Relaxed surfaces of PdMgAl6V8O32 (R3)

Miller indices refer to the conventional cell with roughly a = 9.8 Å, c = 20.8 Å. A slab's termination, or an adsorbate's site, needn't be the most stable one. Unless it was free, the lattice is the bulk crystal's, which may come from another functional.

A (0001) slab (12 Al, 2 Mg, 64 O, 2 Pd and 16 V atoms), relaxed in r2SCAN+rVV10 with the first 40 atoms held:
96
Lattice="9.7729 0 0 -4.8864 8.4635 0 0 0 28.0651" pbc="T T F"
O 0.829 1.443 11.608
O 5.794 1.449 11.649
O 3.245 2.721 11.649
O -1.587 2.778 11.592
O 5.621 4.293 11.649
O 3.274 5.7 11.592
O -4.051 7.025 11.608
O -1.687 8.449 11.592
O 3.223 8.46 11.608
O 0.805 4.133 11.674
O -1.709 5.7 11.674
O 0.904 7.094 11.674
V 0 0 12.27
V -2.417 4.224 12.28
V 2.437 4.258 12.28
V -0.02 8.445 12.28
O 0 0 13.844
O -2.391 4.214 13.85
O 2.433 4.286 13.85
O -0.041 8.428 13.85
O 7.272 1.394 14.215
O 2.457 1.469 14.215
O 0 5.642 14.23
O 4.93 5.601 14.215
V 2.452 1.44 15.787
V 7.3 1.404 15.787
V 0 5.642 15.801
V 4.907 5.62 15.787
O 4.082 1.332 16.401
O -0.74 1.49 16.411
O 6.578 2.869 16.401
O 3.999 4.262 16.401
O 3.966 7.077 16.411
O -3.226 8.36 16.411
O 1.603 2.874 16.476
O -0.829 4.197 16.461
O -3.199 5.638 16.476
O 1.667 5.647 16.461
O -0.837 7.083 16.461
O 1.596 8.414 16.476
O 0 0 7.304
O 2.378 4.214 7.291
O -2.426 4.297 7.291
O 0.048 8.416 7.291
V 0 0 8.869
V 2.408 4.228 8.855
V -2.429 4.264 8.855
V 0.021 8.435 8.855
O 1.673 0.002 9.522
O 3.968 1.442 9.469
O 8.935 1.448 9.522
O 6.54 2.716 9.469
O 1.591 2.767 9.539
O -0.792 4.147 9.46
O 4.151 4.306 9.469
O -3.285 5.702 9.539
O 1.691 5.704 9.46
O 4.052 7.014 9.522
O -0.899 7.076 9.46
O 1.694 8.457 9.539
Al 2.405 1.387 10.57
Al 7.37 1.389 10.57
Al 0 2.82 10.561
Pd 4.886 2.821 10.553
Mg 0 5.642 10.584
Al 4.885 5.688 10.57
Al -2.445 7.054 10.561
Al 2.444 7.054 10.561
Pd 0 0 17.49
Mg 4.886 2.821 17.514
Al -0.001 2.868 17.505
Al -2.442 4.232 17.497
Al 2.442 4.232 17.497
Al -2.403 7.03 17.505
Al 2.403 7.029 17.505
Al 0 8.463 17.497
O -1.605 2.882 18.529
O 0.836 4.194 18.546
O -1.673 5.642 18.546
O 3.193 5.632 18.529
O 0.836 7.091 18.546
O -1.588 8.413 18.529
O 5.682 1.318 18.613
O 0.73 1.476 18.589
O 3.187 2.884 18.613
O 5.79 4.262 18.613
O -3.973 7.093 18.589
O 3.243 8.358 18.589
V 2.472 1.404 19.212
V 7.321 1.439 19.212
V 0 5.642 19.2
V 4.866 5.621 19.212
O 2.495 1.387 20.776
O 7.324 1.467 20.776
O 0 5.642 20.764
O 4.84 5.61 20.776

A (0001) slab (18 Al, 3 Mg, 96 O, 3 Pd and 24 V atoms), relaxed in r2SCAN+rVV10 with the first 56 atoms held:
144
Lattice="9.7729 0 0 -4.8864 8.4635 0 0 0 35.0003" pbc="T T F"
O 0 0 13.844
O -2.391 4.214 13.85
O 2.433 4.286 13.85
O -0.041 8.428 13.85
O 7.272 1.394 14.215
O 2.457 1.469 14.215
O 0 5.642 14.23
O 4.93 5.601 14.215
V 2.452 1.44 15.787
V 7.3 1.404 15.787
V 0 5.642 15.801
V 4.907 5.62 15.787
O 4.082 1.332 16.401
O -0.74 1.49 16.411
O 6.578 2.869 16.401
O 3.999 4.262 16.401
O 3.966 7.077 16.411
O -3.226 8.36 16.411
O 1.603 2.874 16.476
O -0.829 4.197 16.461
O -3.199 5.638 16.476
O 1.667 5.647 16.461
O -0.837 7.083 16.461
O 1.596 8.414 16.476
Pd 0 0 17.486
Mg 4.886 2.821 17.525
Al -0.001 2.867 17.51
Al -2.442 4.232 17.492
Al 2.442 4.233 17.492
Al -2.403 7.031 17.51
Al 2.404 7.029 17.51
Al 0 8.462 17.492
O -1.612 2.879 18.527
O 0.835 4.203 18.543
O -1.664 5.639 18.543
O 3.199 5.628 18.527
O 0.829 7.085 18.543
O -1.587 8.42 18.527
O 5.691 1.312 18.609
O 0.734 1.472 18.584
O 3.177 2.879 18.609
O 5.791 4.273 18.609
O -3.979 7.092 18.584
O 3.245 8.364 18.584
V 2.469 1.403 19.215
V 7.323 1.437 19.215
V 0 5.642 19.205
V 4.867 5.624 19.215
O 2.495 1.393 20.785
O 7.319 1.464 20.785
O 0 5.642 20.78
O 4.845 5.606 20.785
O 0.044 2.78 21.15
O 4.886 2.821 21.165
O -2.501 7.036 21.15
O 2.457 7.112 21.15
O 0 0 7.302
O 2.379 4.213 7.289
O -2.427 4.297 7.289
O 0.049 8.417 7.289
V 0 0 8.867
V 2.408 4.228 8.853
V -2.429 4.264 8.853
V 0.021 8.435 8.853
O 1.673 0.001 9.52
O 3.969 1.443 9.466
O 8.935 1.448 9.52
O 6.538 2.715 9.466
O 1.59 2.768 9.537
O -0.792 4.147 9.457
O 4.152 4.305 9.466
O -3.285 5.703 9.537
O 1.691 5.705 9.457
O 4.051 7.014 9.52
O -0.899 7.076 9.457
O 1.695 8.457 9.537
Al 2.405 1.387 10.567
Al 7.37 1.389 10.567
Al 0 2.82 10.559
Pd 4.886 2.821 10.552
Mg 0 5.642 10.581
Al 4.885 5.688 10.567
Al -2.444 7.054 10.559
Al 2.444 7.054 10.559
O 0.829 1.44 11.604
O 5.796 1.447 11.647
O 3.242 2.721 11.647
O -1.59 2.779 11.587
O 5.622 4.296 11.647
O 3.275 5.697 11.587
O -4.053 7.026 11.604
O -1.685 8.451 11.587
O 3.225 8.461 11.604
O 0.806 4.135 11.671
O -1.708 5.698 11.671
O 0.902 7.094 11.671
V 0 0 12.27
V -2.418 4.224 12.28
V 2.437 4.257 12.28
V -0.019 8.446 12.28
V 0.02 2.801 22.722
V 4.886 2.821 22.736
V -2.471 7.046 22.722
V 2.451 7.08 22.722
O 1.696 0.047 23.338
O 8.884 1.445 23.338
O 4.08 6.971 23.338
O 6.492 0.051 23.415
O 4.057 1.377 23.4
O 1.684 2.816 23.415
O 6.551 2.825 23.4
O -0.918 4.259 23.352
O 4.051 4.261 23.4
O 1.657 5.539 23.352
O 6.483 5.597 23.415
O -0.739 7.129 23.352
Mg 0 0 24.447
Al 4.886 0.046 24.443
Al 2.444 1.411 24.435
Al 7.329 1.411 24.435
Al 2.483 4.209 24.443
Al 7.29 4.209 24.443
Pd 0 5.642 24.434
Al 4.886 5.641 24.435
O 3.282 0.061 25.467
O 8.075 0.063 25.55
O 0.903 1.438 25.55
O 5.723 1.372 25.483
O 3.213 2.821 25.483
O 8.079 2.811 25.467
O 0.914 4.271 25.53
O 5.723 4.27 25.483
O -1.645 5.536 25.53
O 3.299 5.591 25.467
O 5.68 6.962 25.55
O 0.731 7.12 25.53
V -0.021 2.797 26.15
V 4.886 2.821 26.136
V 2.474 7.047 26.15
V -2.454 7.083 26.15
O -0.047 2.784 27.714
O 4.886 2.821 27.701
O 2.499 7.03 27.714
O -2.451 7.112 27.714
